Relaxed crystal structures

HfGe4Bi5 (P4/mmm), relaxed in r2SCAN+rVV10:
{"group": "P4/mmm", "cell": {"a": 8.284, "c": 3.992}, "sites": [["Hf", "1a", 0, 0, 0], ["Ge", "4m", 0.2559, 0, 0.5], ["Bi", "1d", 0.5, 0.5, 0.5], ["Bi", "4j", 0.2763, 0.2763, 0]]}

HfGe4Bi5 (Pmm2), relaxed in r2SCAN+rVV10:
{"group": "Pmm2", "cell": {"a": 3.868, "b": 3.85, "c": 34.561}, "sites": [["Ge", "1a", 0, 0, 0.0013], ["Ge", "1d", 0.5, 0.5, 0], ["Hf", "1b", 0, 0.5, 0.0615], ["Ge", "1c", 0.5, 0, 0.0863], ["Ge", "1a", 0, 0, 0.1333], ["Ge", "1b", 0, 0.5, 0.1765], ["Ge", "1d", 0.5, 0.5, 0.2188], ["Ge", "1c", 0.5, 0, 0.261], ["Bi", "1a", 0, 0, 0.316], ["Bi", "1d", 0.5, 0.5, 0.3855], ["Bi", "1a", 0, 0, 0.4362], ["Bi", "1d", 0.5, 0.5, 0.4985], ["Bi", "1a", 0, 0, 0.5563], ["Bi", "1d", 0.5, 0.5, 0.6147], ["Bi", "1a", 0, 0, 0.6709], ["Bi", "1d", 0.5, 0.5, 0.7364], ["Bi", "1a", 0, 0, 0.7858], ["Bi", "1d", 0.5, 0.5, 0.8598], ["Ge", "1b", 0, 0.5, 0.9186], ["Hf", "1c", 0.5, 0, 0.9391]]}

HfGe4Bi5 (Pm), relaxed in r2SCAN+rVV10:
{"group": "Pm", "cell": {"a": 7.719, "b": 4.025, "c": 71.446, "beta": 90.79}, "sites": [["Bi", "1b", 0.29, 0.5, 0], ["Bi", "1b", 0.776, 0.5, 0.0002], ["Ge", "1a", 0.2915, 0, 0.0276], ["Ge", "1a", 0.7911, 0, 0.0277], ["Hf", "1b", 0.0432, 0.5, 0.0372], ["Hf", "1b", 0.5419, 0.5, 0.0375], ["Ge", "1a", 0.0463, 0, 0.0664], ["Ge", "1a", 0.5459, 0, 0.0666], ["Ge", "1b", 0.2953, 0.5, 0.0665], ["Ge", "1b", 0.7964, 0.5, 0.0665], ["Hf", "1a", 0.2993, 0, 0.0963], ["Hf", "1a", 0.8, 0, 0.0963], ["Ge", "1b", 0.0507, 0.5, 0.1045], ["Ge", "1b", 0.5508, 0.5, 0.1045], ["Ge", "1a", 0.0541, 0, 0.1295], ["Ge", "1a", 0.5542, 0, 0.1295], ["Hf", "1b", 0.3052, 0.5, 0.138], ["Hf", "1b", 0.8053, 0.5, 0.138], ["Ge", "1a", 0.3087, 0, 0.1676], ["Ge", "1a", 0.8092, 0, 0.1676], ["Ge", "1b", 0.059, 0.5, 0.1677], ["Ge", "1b", 0.559, 0.5, 0.1677], ["Hf", "1a", 0.0626, 0, 0.1963], ["Hf", "1a", 0.5626, 0, 0.1963], ["Ge", "1b", 0.3149, 0.5, 0.2083], ["Ge", "1b", 0.8134, 0.5, 0.2083], ["Ge", "1a", 0.3199, 0, 0.2305], ["Ge", "1a", 0.8143, 0, 0.2305], ["Ge", "1a", 0.0698, 0, 0.251], ["Ge", "1a", 0.5698, 0, 0.2519], ["Ge", "1b", 0.0723, 0.5, 0.2706], ["Ge", "1b", 0.5723, 0.5, 0.2715], ["Ge", "1b", 0.3211, 0.5, 0.2916], ["Ge", "1b", 0.8287, 0.5, 0.2916], ["Ge", "1a", 0.323, 0, 0.3112], ["Ge", "1a", 0.8319, 0, 0.3112], ["Ge", "1a", 0.08, 0, 0.3325], ["Ge", "1a", 0.58, 0, 0.3308], ["Ge", "1b", 0.083, 0.5, 0.3524], ["Ge", "1b", 0.5825, 0.5, 0.3502], ["Ge", "1b", 0.3444, 0.5, 0.3716], ["Ge", "1b", 0.8262, 0.5, 0.3716], ["Bi", "1a", 0.3847, 0, 0.3968], ["Bi", "1a", 0.7892, 0, 0.3967], ["Bi", "1a", 0.0875, 0, 0.4378], ["Bi", "1b", 0.582, 0.5, 0.4383], ["Bi", "1a", 0.4089, 0, 0.4628], ["Bi", "1b", 0.9105, 0.5, 0.4622], ["Bi", "1a", 0.7248, 0, 0.5007], ["Bi", "1b", 0.2222, 0.5, 0.501], ["Bi", "1a", 1.0468, 0, 0.5254], ["Bi", "1b", 0.5478, 0.5, 0.5251], ["Bi", "1a", 0.3638, 0, 0.563], ["Bi", "1b", 0.863, 0.5, 0.5632], ["Bi", "1a", 0.686, 0, 0.5877], ["Bi", "1b", 0.1865, 0.5, 0.5876], ["Bi", "1a", 1.004, 0, 0.6251], ["Bi", "1b", 0.5038, 0.5, 0.6252], ["Bi", "1a", 0.3263, 0, 0.6498], ["Bi", "1b", 0.8267, 0.5, 0.6497], ["Bi", "1a", 0.6439, 0, 0.6871], ["Bi", "1b", 0.1441, 0.5, 0.6872], ["Bi", "1a", 0.9663, 0, 0.7118], ["Bi", "1b", 0.4669, 0.5, 0.7118], ["Bi", "1a", 0.2838, 0, 0.7491], ["Bi", "1b", 0.7842, 0.5, 0.7493], ["Bi", "1a", 0.6063, 0, 0.7738], ["Bi", "1b", 0.1075, 0.5, 0.7738], ["Bi", "1a", 0.9246, 0, 0.8113], ["Bi", "1b", 0.4243, 0.5, 0.8114], ["Bi", "1a", 0.2473, 0, 0.8359], ["Bi", "1b", 0.7481, 0.5, 0.8359], ["Bi", "1a", 0.5675, 0, 0.8737], ["Bi", "1b", 0.0625, 0.5, 0.8736], ["Bi", "1a", 0.8902, 0, 0.8985], ["Bi", "1b", 0.3877, 0.5, 0.8979], ["Bi", "1a", 0.2146, 0, 0.9359], ["Bi", "1b", 0.6948, 0.5, 0.936], ["Bi", "1a", 0.5315, 0, 0.9619], ["Bi", "1b", 0.0274, 0.5, 0.9593]]}

HfGe4Bi5 (Pm), relaxed in r2SCAN+rVV10:
{"group": "Pm", "cell": {"a": 7.711, "b": 4.086, "c": 70.535, "beta": 88.68}, "sites": [["Bi", "1a", 0.25, 0, 0], ["Bi", "1a", 0.7567, 0, 0.0022], ["Hf", "1b", 0.0061, 0.5, 0.018], ["Hf", "1b", 0.5007, 0.5, 0.0167], ["Ge", "1a", -0.0034, 0, 0.0463], ["Ge", "1a", 0.4961, 0, 0.0458], ["Ge", "1b", 0.2481, 0.5, 0.0465], ["Ge", "1b", 0.7447, 0.5, 0.0464], ["Hf", "1a", 0.2418, 0, 0.0764], ["Hf", "1a", 0.7393, 0, 0.0763], ["Ge", "1b", -0.0116, 0.5, 0.0842], ["Ge", "1b", 0.489, 0.5, 0.0843], ["Ge", "1a", -0.0165, 0, 0.1094], ["Ge", "1a", 0.4836, 0, 0.1096], ["Hf", "1b", 0.2321, 0.5, 0.1179], ["Hf", "1b", 0.7315, 0.5, 0.1179], ["Ge", "1a", 0.2254, 0, 0.1474], ["Ge", "1a", 0.7252, 0, 0.1474], ["Ge", "1b", -0.025, 0.5, 0.1481], ["Ge", "1b", 0.4752, 0.5, 0.1482], ["Hf", "1a", -0.0307, 0, 0.1768], ["Hf", "1a", 0.4694, 0, 0.1769], ["Ge", "1b", 0.2168, 0.5, 0.1883], ["Ge", "1b", 0.7169, 0.5, 0.1885], ["Ge", "1b", -0.0371, 0.5, 0.2116], ["Ge", "1b", 0.4612, 0.5, 0.2116], ["Ge", "1a", -0.041, 0, 0.2315], ["Ge", "1a", 0.4565, 0, 0.2315], ["Ge", "1a", 0.2033, 0, 0.2524], ["Ge", "1a", 0.7035, 0, 0.252], ["Ge", "1b", 0.1991, 0.5, 0.2722], ["Ge", "1b", 0.6994, 0.5, 0.2715], ["Ge", "1b", -0.058, 0.5, 0.2926], ["Ge", "1b", 0.4478, 0.5, 0.2926], ["Ge", "1a", -0.0631, 0, 0.3122], ["Ge", "1a", 0.4446, 0, 0.3122], ["Ge", "1a", 0.1867, 0, 0.3322], ["Ge", "1a", 0.6861, 0, 0.3337], ["Ge", "1b", 0.1827, 0.5, 0.3515], ["Ge", "1b", 0.6823, 0.5, 0.3536], ["Ge", "1b", -0.0632, 0.5, 0.3732], ["Ge", "1b", 0.4193, 0.5, 0.3732], ["Bi", "1a", -0.0311, 0, 0.3984], ["Bi", "1a", 0.3732, 0, 0.3983], ["Bi", "1a", 0.6585, 0, 0.4398], ["Bi", "1b", 0.1525, 0.5, 0.4402], ["Bi", "1a", -0.0253, 0, 0.4648], ["Bi", "1b", 0.4754, 0.5, 0.4641], ["Bi", "1a", 0.2784, 0, 0.5028], ["Bi", "1b", 0.7757, 0.5, 0.503], ["Bi", "1a", 0.5959, 0, 0.5275], ["Bi", "1b", 0.0965, 0.5, 0.5272], ["Bi", "1a", 0.8977, 0, 0.5656], ["Bi", "1b", 0.3971, 0.5, 0.5657], ["Bi", "1a", 0.2161, 0, 0.5901], ["Bi", "1b", 0.7165, 0.5, 0.5901], ["Bi", "1a", 0.5182, 0, 0.6282], ["Bi", "1b", 0.0183, 0.5, 0.6282], ["Bi", "1a", 0.8369, 0, 0.6527], ["Bi", "1b", 0.337, 0.5, 0.6527], ["Bi", "1a", 0.139, 0, 0.6908], ["Bi", "1b", 0.6392, 0.5, 0.6907], ["Bi", "1a", 0.458, 0, 0.7152], ["Bi", "1b", -0.0423, 0.5, 0.7153], ["Bi", "1a", 0.7593, 0, 0.7534], ["Bi", "1b", 0.2601, 0.5, 0.7533], ["Bi", "1a", 0.0788, 0, 0.7778], ["Bi", "1b", 0.5782, 0.5, 0.7779], ["Bi", "1a", 0.3801, 0, 0.816], ["Bi", "1b", 0.8827, 0.5, 0.8157], ["Bi", "1a", 0.7005, 0, 0.8403], ["Bi", "1b", 0.1994, 0.5, 0.8406], ["Bi", "1a", 0.0032, 0, 0.8781], ["Bi", "1b", 0.5141, 0.5, 0.8778], ["Bi", "1a", 0.3256, 0, 0.9021], ["Bi", "1b", 0.826, 0.5, 0.9035], ["Bi", "1a", 0.633, 0, 0.9395], ["Bi", "1b", 0.1679, 0.5, 0.9394], ["Bi", "1a", -0.0381, 0, 0.9623], ["Bi", "1b", 0.4684, 0.5, 0.9668]]}

HfGe4Bi5 (P1), relaxed in r2SCAN+rVV10:
{"group": "P1", "cell": {"a": 5.461, "b": 5.315, "c": 78.256, "alpha": 91.47, "beta": 89.95, "gamma": 88.87}, "sites": [["Bi", "1a", 0.25, 0.25, 0], ["Bi", "1a", 0.7543, 0.7463, -0.0023], ["Hf", "1a", 0.2569, 0.7566, 0.0158], ["Hf", "1a", 0.7483, 0.2538, 0.0158], ["Ge", "1a", 0.0001, 0.0147, 0.0424], ["Ge", "1a", 0.5006, 0.5158, 0.0425], ["Ge", "1a", 0.5009, 0.0142, 0.0423], ["Ge", "1a", -0.0001, 0.5151, 0.0422], ["Hf", "1a", 0.2495, 0.2755, 0.0699], ["Hf", "1a", 0.75, 0.7754, 0.07], ["Ge", "1a", 0.2496, 0.7786, 0.0783], ["Ge", "1a", 0.7496, 0.2787, 0.0783], ["Ge", "1a", -0.0011, 0.0373, 0.1012], ["Ge", "1a", 0.4989, 0.5374, 0.1012], ["Hf", "1a", 0.4988, 0.0407, 0.1098], ["Hf", "1a", -0.0014, 0.5407, 0.1098], ["Ge", "1a", 0.2483, 0.3011, 0.1375], ["Ge", "1a", 0.7483, 0.8012, 0.1375], ["Ge", "1a", 0.2482, 0.8009, 0.1371], ["Ge", "1a", 0.7483, 0.3009, 0.1371], ["Hf", "1a", -0.0022, 0.0611, 0.164], ["Hf", "1a", 0.4977, 0.5612, 0.164], ["Ge", "1a", -0.0028, 0.5654, 0.1761], ["Ge", "1a", 0.4979, 0.066, 0.1761], ["Ge", "1a", 0.7472, 0.8237, 0.197], ["Ge", "1a", 0.247, 0.3235, 0.197], ["Ge", "1a", -0.002, 0.0797, 0.216], ["Ge", "1a", 0.4956, 0.5819, 0.216], ["Ge", "1a", 0.2466, 0.8379, 0.2352], ["Ge", "1a", 0.7463, 0.338, 0.2348], ["Ge", "1a", -0.006, 0.5931, 0.2536], ["Ge", "1a", 0.4982, 0.097, 0.2536], ["Ge", "1a", 0.746, 0.8525, 0.2725], ["Ge", "1a", 0.2454, 0.3518, 0.2725], ["Ge", "1a", 0.0006, 0.1042, 0.2911], ["Ge", "1a", 0.4901, 0.6142, 0.291], ["Ge", "1a", 0.2455, 0.866, 0.3108], ["Ge", "1a", 0.7447, 0.3668, 0.3091], ["Ge", "1a", -0.0142, 0.6147, 0.3286], ["Ge", "1a", 0.5034, 0.1323, 0.3286], ["Ge", "1a", 0.7458, 0.8824, 0.3475], ["Ge", "1a", 0.2427, 0.3785, 0.3474], ["Bi", "1a", 0.0387, 1.0931, 0.3713], ["Bi", "1a", 0.4501, 0.6838, 0.3709], ["Bi", "1a", 0.4634, 1.1657, 0.4085], ["Bi", "1a", 0.1425, 0.6751, 0.4133], ["Bi", "1a", 0.7444, 0.2243, 0.4415], ["Bi", "1a", 0.0457, 0.7563, 0.4512], ["Bi", "1a", 0.3469, 1.1843, 0.4689], ["Bi", "1a", 0.6321, 0.7592, 0.4858], ["Bi", "1a", -0.054, 1.1629, 0.5039], ["Bi", "1a", 0.28, 0.7493, 0.5173], ["Bi", "1a", 0.5873, 1.154, 0.5353], ["Bi", "1a", 0.8819, 0.7358, 0.552], ["Bi", "1a", 0.1859, 1.1458, 0.5694], ["Bi", "1a", 0.5199, 0.7347, 0.5835], ["Bi", "1a", 0.8247, 0.1441, 0.6012], ["Bi", "1a", 0.1282, 0.7265, 0.6174], ["Bi", "1a", 0.4301, 0.1387, 0.6345], ["Bi", "1a", 0.7601, 0.7275, 0.6492], ["Bi", "1a", 0.0633, 0.1393, 0.6666], ["Bi", "1a", 0.3721, 0.7215, 0.6824], ["Bi", "1a", 0.6737, 0.134, 0.6997], ["Bi", "1a", 0.0027, 0.7227, 0.7145], ["Bi", "1a", 0.3034, 0.1356, 0.7318], ["Bi", "1a", 0.6136, 0.718, 0.7475], ["Bi", "1a", -0.0833, 0.1277, 0.7651], ["Bi", "1a", 0.2472, 0.7158, 0.7795], ["Bi", "1a", 0.5471, 0.1256, 0.7971], ["Bi", "1a", 0.8542, 0.7076, 0.813], ["Bi", "1a", 0.1629, 0.1112, 0.8309], ["Bi", "1a", 0.4928, 0.6958, 0.8445], ["Bi", "1a", 0.7983, 0.1025, 0.8627], ["Bi", "1a", 0.0951, 0.6765, 0.8789], ["Bi", "1a", 0.4083, 0.0994, 0.8963], ["Bi", "1a", 0.6971, 0.6316, 0.9067], ["Bi", "1a", 0.1494, 0.2076, 0.9316], ["Bi", "1a", 0.8734, 0.7363, 0.9433], ["Bi", "1a", 0.55, 0.2221, 0.9591], ["Bi", "1a", 0.2912, 0.739, 0.974]]}

HfGe4Bi5 (P-3m1), relaxed in r2SCAN+rVV10:
{"group": "P-3m1", "cell": {"a": 4.346, "c": 137.141}, "sites": [["Ge", "2d", "1/3", "2/3", 0], ["Hf", "2c", 0, 0, 0.0124], ["Ge", "2d", "1/3", "2/3", 0.0248], ["Ge", "2d", "1/3", "2/3", -0.0248], ["Hf", "2c", 0, 0, 0.0371], ["Ge", "2d", "1/3", "2/3", 0.0495], ["Ge", "2d", "1/3", "2/3", -0.0495], ["Hf", "2c", 0, 0, 0.062], ["Ge", "2d", "1/3", "2/3", 0.0746], ["Ge", "2d", "1/3", "2/3", -0.074], ["Hf", "2c", 0, 0, 0.0861], ["Ge", "2d", "1/3", "2/3", 0.101], ["Ge", "2d", "1/3", "2/3", -0.0976], ["Ge", "2d", "1/3", "2/3", -0.1162], ["Ge", "2c", 0, 0, 0.1212], ["Ge", "2c", 0, 0, 0.1391], ["Ge", "2d", "1/3", "2/3", 0.1442], ["Ge", "2d", "1/3", "2/3", 0.1622], ["Ge", "2d", "1/3", "2/3", -0.1671], ["Ge", "2d", "1/3", "2/3", -0.1849], ["Bi", "2c", 0, 0, 0.1938], ["Bi", "2d", "1/3", "2/3", 0.2133], ["Bi", "2d", "1/3", "2/3", -0.2255], ["Bi", "2c", 0, 0, 0.2446], ["Bi", "2d", "1/3", "2/3", 0.2569], ["Bi", "2d", "1/3", "2/3", -0.2758], ["Bi", "2c", 0, 0, 0.2882], ["Bi", "2d", "1/3", "2/3", 0.307], ["Bi", "2d", "1/3", "2/3", -0.3193], ["Bi", "2c", 0, 0, 0.3382], ["Bi", "2d", "1/3", "2/3", 0.3505], ["Bi", "2d", "1/3", "2/3", -0.3693], ["Bi", "2c", 0, 0, 0.3816], ["Bi", "2d", "1/3", "2/3", 0.4004], ["Bi", "2d", "1/3", "2/3", -0.4128], ["Bi", "2c", 0, 0, 0.4316], ["Bi", "2d", "1/3", "2/3", 0.4439], ["Bi", "2d", "1/3", "2/3", -0.4627], ["Bi", "2c", 0, 0, 0.475], ["Bi", "2d", "1/3", "2/3", 0.4938]]}

HfGe4Bi5 (P2/m), relaxed in r2SCAN+rVV10:
{"group": "P2/m", "cell": {"a": 7.473, "b": 4.136, "c": 73.92, "beta": 90.14}, "sites": [["Ge", "2m", 0.1252, 0, 0.0123], ["Ge", "2m", 0.6256, 0, 0.0123], ["Hf", "2n", 0.3764, 0.5, 0.0201], ["Hf", "2n", 0.875, 0.5, 0.0201], ["Ge", "2m", 0.3776, 0, 0.0485], ["Ge", "2m", 0.8745, 0, 0.0487], ["Ge", "2n", 0.1264, 0.5, 0.049], ["Ge", "2n", 0.6261, 0.5, 0.0493], ["Hf", "2m", 0.1304, 0, 0.076], ["Hf", "2m", 0.6252, 0, 0.077], ["Bi", "2n", 0.3712, 0.5, 0.0942], ["Bi", "2n", 0.877, 0.5, 0.0922], ["Bi", "2m", 0.5888, 0, 0.1278], ["Bi", "2n", 0.0802, 0.5, 0.1312], ["Bi", "2m", 0.2737, 0, 0.1534], ["Bi", "2n", 0.7422, 0.5, 0.1536], ["Bi", "2m", 0.9274, 0, 0.1897], ["Bi", "2n", 0.4259, 0.5, 0.1904], ["Bi", "2m", 0.6024, 0, 0.2138], ["Bi", "2n", 0.0959, 0.5, 0.2137], ["Bi", "2m", 0.2785, 0, 0.2523], ["Bi", "2n", 0.7789, 0.5, 0.2524], ["Ge", "2m", 0.9505, 0, 0.2695], ["Ge", "2n", 0.4499, 0.5, 0.2694], ["Ge", "2m", 0.9471, 0, 0.3023], ["Ge", "2n", 0.4468, 0.5, 0.3022], ["Bi", "2m", 0.6183, 0, 0.3192], ["Bi", "2n", 0.1187, 0.5, 0.3193], ["Bi", "2m", 0.3038, 0, 0.3595], ["Bi", "2n", 0.8037, 0.5, 0.3595], ["Ge", "2m", 0.9752, 0, 0.3765], ["Ge", "2n", 0.4753, 0.5, 0.3765], ["Ge", "2m", 0.973, 0, 0.4093], ["Ge", "2n", 0.4731, 0.5, 0.4093], ["Bi", "2m", 0.6446, 0, 0.4263], ["Bi", "2n", 0.1446, 0.5, 0.4263], ["Bi", "2m", 0.3295, 0, 0.4666], ["Bi", "2n", 0.8295, 0.5, 0.4666], ["Ge", "2m", 0.001, 0, 0.4836], ["Ge", "2n", 0.501, 0.5, 0.4836]]}

HfGe4Bi5 (Pca21), relaxed in r2SCAN+rVV10:
{"group": "Pca2_1", "cell": {"a": 4.039, "b": 72.893, "c": 7.646}, "sites": [["Hf", "4a", 0.2499, 0.0203, 0], ["Hf", "4a", 0.2488, 0.9219, 0.2501], ["Ge", "4a", 0.2497, 0.4309, 0.7139], ["Ge", "4a", 0.2493, 0.0497, 0.2502], ["Ge", "4a", 0.25, 0.0868, 0.5001], ["Ge", "4a", 0.2508, 0.4511, 0.464], ["Ge", "4a", 0.2499, 0.5095, 0.214], ["Ge", "4a", 0.2507, 0.5297, 0.4639], ["Ge", "4a", 0.2498, 0.9508, -0.0001], ["Ge", "4a", 0.2499, 0.9876, 0.25], ["Bi", "4a", 0.0072, 0.3016, 0.0968], ["Bi", "4a", 0.0077, 0.7225, 0.2739], ["Bi", "4a", 0.01, 0.7842, 0.6398], ["Bi", "4a", 0.0097, 0.2398, 0.4626], ["Bi", "4a", 0.0209, 0.3645, 0.4609], ["Bi", "4a", 0.0213, 0.6598, 0.283], ["Bi", "4a", 0.0289, 0.1781, 0.8278], ["Bi", "4a", 0.0303, 0.846, 0.0053], ["Bi", "4a", 0.2353, 0.1143, 0.2506], ["Bi", "4a", 0.2495, 0.5936, 0.714]]}

HfGe4 (Pmma), no spin, relaxed in r2SCAN+rVV10:
{"group": "Pmma", "cell": {"a": 3.766, "b": 3.843, "c": 27.157}, "sites": [["Ge", "2e", 0.25, 0, 0.033], ["Hf", "2f", 0.25, 0.5, 0.9424], ["Ge", "2f", 0.25, 0.5, 0.1375], ["Ge", "2e", 0.25, 0, 0.8635], ["Hf", "2e", 0.25, 0, 0.2138], ["Ge", "2f", 0.25, 0.5, 0.7509], ["Ge", "2f", 0.25, 0.5, 0.3093], ["Ge", "2e", 0.25, 0, 0.3642], ["Ge", "2e", 0.25, 0, 0.5811], ["Ge", "2f", 0.25, 0.5, 0.5273]]}
